Relaxed structures: Fm-3m InTe(100) on R-3c GaF3(11-20)

6 cells of InTe(100) on 3 of GaF3(11-20), with [011] along [1-100]; the film is strained by +0.3% and −4.6% in the plane and +1.4% along its normal. The learned potential PET-MAD placed the film on the substrate, for up to three pairs of terminations. DFT then relaxed up to 6 Å on each side of the interface, with the rest of the substrate held and the rest of the film rigid, and the same atoms of each slab alone.

The interface (144 F, 48 Ga, 24 In and 24 Te atoms), relaxed in r2SCAN+rVV10:
240
Lattice="-4.4803 7.0631 0 -11.1349 -7.0631 0 0 0 44.8" pbc="T T F"
F -12.329 -0.737 6.621
F -7.124 -0.737 6.621
F -1.919 -0.737 6.621
F -9.124 -2.847 6.747
F -8.399 4.217 6.747
F -3.194 4.217 6.747
F -12.801 1.771 7.451
F -7.596 1.771 7.451
F -2.391 1.771 7.451
Ga -8.224 -3.491 8.074
Ga -12.978 -0.026 8.053
Ga -7.773 -0.026 8.053
Ga -2.568 -0.026 8.053
Ga -7.5 3.572 8.074
Ga -2.295 3.572 8.074
F -11.755 -3.912 8.798
F -6.55 -3.912 8.798
F -14.639 0.397 8.793
F -9.434 0.397 8.793
F -4.228 0.397 8.793
F -5.825 3.151 8.798
F -13.179 -1.762 8.871
F -7.974 -1.762 8.871
F -7.249 5.301 8.871
F -11.951 0.489 9.524
F -6.746 0.489 9.524
F -1.541 0.489 9.524
F -9.221 -4.039 9.556
F -8.496 3.024 9.556
F -3.291 3.024 9.556
F -10.579 -1.769 9.783
F -5.374 -1.769 9.783
F -4.649 5.294 9.783
Ga -10.802 -3.524 10.411
Ga -5.596 -3.524 10.411
Ga -15.585 -0.011 10.413
Ga -10.38 -0.011 10.413
Ga -5.175 -0.011 10.413
Ga -4.872 3.539 10.411
F -10.971 -5.298 11.026
F -10.246 1.766 11.026
F -5.041 1.766 11.026
F -12.386 -3.071 11.304
F -7.181 -3.071 11.304
F -13.989 -0.455 11.291
F -8.784 -0.455 11.291
F -3.578 -0.455 11.291
F -6.456 3.992 11.304
F -9.776 -3.073 11.948
F -11.409 -0.471 11.945
F -6.204 -0.471 11.945
F -0.999 -0.471 11.945
F -9.052 3.99 11.948
F -3.847 3.99 11.948
F -8.351 -5.296 12.2
F -7.626 1.767 12.2
F -2.421 1.767 12.2
Ga -8.17 -3.532 12.845
Ga -13.013 0 12.845
Ga -7.808 0 12.845
Ga -2.602 0 12.845
Ga -7.445 3.532 12.845
Ga -2.24 3.532 12.845
F -13.194 -1.766 13.502
F -7.989 -1.766 13.502
F -2.784 -1.766 13.502
F -11.769 -4.012 13.724
F -6.564 -4.012 13.724
F -14.619 0.481 13.724
F -9.414 0.481 13.724
F -4.209 0.481 13.724
F -5.839 3.051 13.724
F -9.166 -4.012 14.381
F -12.016 0.481 14.381
F -6.811 0.481 14.381
F -1.606 0.481 14.381
F -8.441 3.051 14.381
F -3.236 3.051 14.381
F -10.591 -1.766 14.602
F -5.386 -1.766 14.602
F -4.661 5.297 14.602
Ga -10.772 -3.532 15.26
Ga -5.567 -3.532 15.26
Ga -10.41 0 15.26
Ga -5.205 0 15.26
Ga 0 0 15.26
Ga -4.843 3.532 15.26
F -10.954 -5.297 15.917
F -10.229 1.766 15.917
F -5.024 1.766 15.917
F -12.379 -3.051 16.138
F -7.174 -3.051 16.138
F -14.009 -0.481 16.138
F -8.804 -0.481 16.138
F -3.599 -0.481 16.138
F -6.449 4.012 16.138
F -9.776 -3.051 16.796
F -11.406 -0.481 16.796
F -6.201 -0.481 16.796
F -0.996 -0.481 16.796
F -9.051 4.012 16.796
F -3.846 4.012 16.796
F -8.351 -5.297 17.017
F -7.626 1.766 17.017
F -2.421 1.766 17.017
Ga -8.17 -3.532 17.674
Ga -13.013 0 17.674
Ga -7.808 0 17.674
Ga -2.602 0 17.674
Ga -7.445 3.532 17.674
Ga -2.24 3.532 17.674
F -13.194 -1.766 18.332
F -7.989 -1.766 18.332
F -2.784 -1.766 18.332
F -11.769 -4.012 18.553
F -6.564 -4.012 18.553
F -14.619 0.481 18.553
F -9.414 0.481 18.553
F -4.209 0.481 18.553
F -5.839 3.051 18.553
F -9.166 -4.012 19.21
F -12.016 0.481 19.21
F -6.811 0.481 19.21
F -1.606 0.481 19.21
F -8.441 3.051 19.21
F -3.236 3.051 19.21
F -10.591 -1.766 19.431
F -5.386 -1.766 19.431
F -4.661 5.297 19.431
Ga -10.772 -3.532 20.089
Ga -5.567 -3.532 20.089
Ga -10.41 0 20.089
Ga -5.205 0 20.089
Ga 0 0 20.089
Ga -4.843 3.532 20.089
F -10.952 -5.296 20.727
F -10.229 1.767 20.727
F -5.025 1.767 20.735
F -7.19 -3.059 20.944
F -14.003 -0.486 20.948
F -6.462 3.998 20.933
F -12.37 -3.071 20.991
F -8.821 -0.469 21.017
F -3.612 -0.474 20.975
F -9.808 -3.037 21.626
F -11.376 -0.504 21.621
F -6.21 -0.443 21.634
F -1.02 -0.437 21.627
F -9.072 4.004 21.635
F -3.829 3.982 21.632
F -12.829 1.761 21.782
F -7.684 1.742 21.908
F -2.434 1.777 21.946
Ga -8.232 -3.546 22.467
Ga -12.948 0.005 22.46
Ga -2.652 -0.005 22.525
Ga -7.456 3.518 22.452
Ga -13.34 -3.513 22.551
Ga -7.798 -0.027 22.591
F -13.214 -1.727 23.149
F -7.229 5.262 23.097
F -6.591 -4.139 23.201
F -7.942 -1.823 23.161
F -14.576 0.575 23.217
F -5.848 2.94 23.252
F -9.408 0.406 23.445
F -4.211 0.468 23.436
F -11.769 -3.965 23.456
F -9.176 -3.978 24.057
F -6.739 0.377 24.129
F -1.613 0.408 24.07
F -12.012 0.45 24.057
F -8.378 3.109 24.075
F -3.234 3.134 24.119
F -4.671 5.272 24.075
F -5.31 -1.81 24.167
F -10.613 -1.775 24.391
Ga -5.633 -3.567 24.638
Ga -15.536 -0.019 24.645
Ga -4.934 3.505 24.74
Ga -10.769 -3.53 25.081
Ga -5.11 -0.106 25.067
Ga -10.423 -0.02 25.052
F -11.028 -5.401 25.49
F -10.076 1.834 25.485
F -3.432 -0.638 25.644
F -4.933 1.81 25.594
F -6.89 -3.08 25.805
F -8.819 -0.482 25.828
F -6.255 4.128 25.755
F -12.392 -3.089 25.864
F -14.395 -0.581 25.875
Te -11.646 -0.017 27.617
Te -9.597 -3.398 27.654
In -2.787 -1.668 27.683
Te -5.799 -0.86 27.664
In -6.562 -4.02 28.137
In -12.496 -2.882 28.134
In -8.721 -0.475 28.098
Te -2.071 1.277 28.106
Te -7.962 2.446 28.058
In -10.159 -6.411 28.185
Te -4.263 4.719 28.205
In -5.027 1.868 28.436
In -7.998 2.444 31.031
In -2.044 1.158 31.069
In -4.287 4.752 31.214
Te -8.665 -0.507 31.269
In -9.464 -3.487 31.38
Te -12.501 -2.977 31.389
Te -10.916 2.963 31.447
Te -10.257 -6.476 31.461
In -5.727 -1.171 31.498
In -11.706 -0.009 31.452
Te -5.014 1.809 31.46
Te -7.222 5.322 31.522
Te -9.45 -3.51 34.684
Te -5.738 -1.156 34.684
Te -11.69 0.021 34.684
Te -2.026 1.198 34.684
Te -7.978 2.375 34.684
Te -4.267 4.73 34.684
In -10.187 -6.454 34.882
In -6.475 -4.099 34.882
In -12.427 -2.922 34.882
In -2.763 -1.745 34.882
In -8.715 -0.568 34.882
In -5.004 1.787 34.882
In -9.455 -3.512 37.707
In -5.743 -1.157 37.707
In -11.695 0.02 37.707
In -2.032 1.197 37.707
In -7.983 2.374 37.707
In -4.272 4.729 37.707
Te -10.19 -6.456 38.031
Te -6.478 -4.101 38.031
Te -12.43 -2.924 38.031
Te -2.766 -1.747 38.031
Te -8.718 -0.57 38.031
Te -5.007 1.785 38.031

The strained slab of Fm-3m InTe(100) alone (24 In and 24 Te atoms), relaxed in r2SCAN+rVV10:
48
Lattice="-4.4803 7.0631 0 -11.1349 -7.0631 0 0 0 23.04" pbc="T T F"
Te -9.427 -3.508 6.394
Te -5.756 -1.179 6.403
Te -11.667 0.024 6.394
Te -2.08 1.153 6.393
Te -7.996 2.353 6.403
Te -4.32 4.684 6.393
In -12.441 -2.943 6.685
In -8.723 -0.585 6.747
In -14.681 0.588 6.686
In -5.026 1.76 6.744
In -10.963 2.947 6.747
In -7.266 5.292 6.744
In -9.47 -3.535 9.532
In -11.71 -0.004 9.533
In -2.039 1.178 9.529
In -4.279 4.71 9.529
In -5.754 -1.178 9.57
In -7.994 2.353 9.57
Te -12.442 -2.944 9.799
Te -8.738 -0.595 9.815
Te -14.683 0.587 9.799
Te -5.01 1.77 9.814
Te -10.978 2.937 9.815
Te -7.251 5.301 9.814
Te -9.473 -3.53 13.076
Te -5.761 -1.175 13.076
Te -11.713 0.002 13.076
Te -2.049 1.179 13.076
Te -8.001 2.356 13.076
Te -4.29 4.71 13.076
In -10.21 -6.473 13.274
In -6.498 -4.119 13.274
In -12.45 -2.941 13.274
In -2.786 -1.764 13.274
In -8.738 -0.587 13.274
In -5.026 1.768 13.274
In -9.478 -3.531 16.099
In -5.766 -1.177 16.099
In -11.718 0.001 16.099
In -2.054 1.178 16.099
In -8.006 2.355 16.099
In -4.295 4.709 16.099
Te -10.213 -6.475 16.423
Te -6.501 -4.121 16.423
Te -12.453 -2.943 16.423
Te -2.789 -1.766 16.423
Te -8.741 -0.589 16.423
Te -5.029 1.765 16.423
